Relaxed surfaces of LiSb2 (Fm-3m)

Miller indices refer to the conventional cell with roughly a = 6.5 Å. A slab's termination, or an adsorbate's site, needn't be the most stable one. Unless it was free, the lattice is the bulk crystal's, which may come from another functional.

A (210) slab (10 Li and 20 Sb atoms), relaxed in r2SCAN+rVV10 with the first 12 atoms held:
30
Lattice="6.5918 0 0 -3.2959 7.3698 0 0 0 28.2827" pbc="T T F"
Sb -1.648 3.685 11.562
Sb 1.648 3.685 11.562
Li 0 1.474 12.299
Sb -1.648 6.633 13.036
Sb 1.648 6.633 13.036
Li 3.296 4.422 13.773
Sb 1.648 2.211 14.51
Sb 4.944 2.211 14.51
Li 3.296 0 15.247
Sb -1.648 5.159 15.984
Sb 1.648 5.159 15.984
Li 0 2.948 16.721
Sb 1.822 2.329 7.2
Sb 4.77 2.329 7.2
Sb -1.424 5.102 7.794
Sb 1.424 5.102 7.794
Li 3.296 3.481 9.311
Sb 1.769 1.07 9.89
Sb 4.822 1.07 9.89
Li 3.296 6.118 10.153
Li 0 5.824 10.348
Sb 1.719 0.858 17.584
Sb 4.873 0.858 17.584
Li 3.296 6.058 18.371
Sb 1.826 3.593 18.77
Sb 4.766 3.593 18.77
Li 0 5.316 20.144
Sb 1.416 0.093 20.438
Sb 5.176 0.093 20.438
Li 3.296 2.165 20.873

A (211) slab (10 Li and 20 Sb atoms), relaxed in r2SCAN+rVV10 with the first 12 atoms held:
30
Lattice="4.6611 0 0 0 11.4173 0 0 0 26.3899" pbc="T T F"
Li 2.331 0 11.177
Sb 2.331 2.854 11.177
Sb 2.331 8.563 11.177
Sb 0 4.757 12.522
Li 0 7.612 12.522
Sb 0 10.466 12.522
Sb 2.331 0.951 13.868
Li 2.331 3.806 13.868
Sb 2.331 6.66 13.868
Li 0 0 15.213
Sb 0 2.854 15.213
Sb 0 8.563 15.213
Li 0 0.043 7.033
Sb 0 2.808 7.388
Sb 0 8.666 7.468
Li 2.331 7.108 7.729
Sb 2.331 4.408 8.198
Sb 2.331 10.454 8.49
Sb 0 6.921 9.741
Sb 0 1.06 9.772
Li 0 4.053 9.886
Li 2.331 7.364 16.504
Sb 2.331 4.497 16.649
Sb 2.331 10.358 16.618
Sb 0 0.963 17.9
Sb 0 7.009 18.192
Li 0 4.309 18.661
Sb 2.331 2.752 18.922
Sb 2.331 8.609 19.002
Li 2.331 11.374 19.356
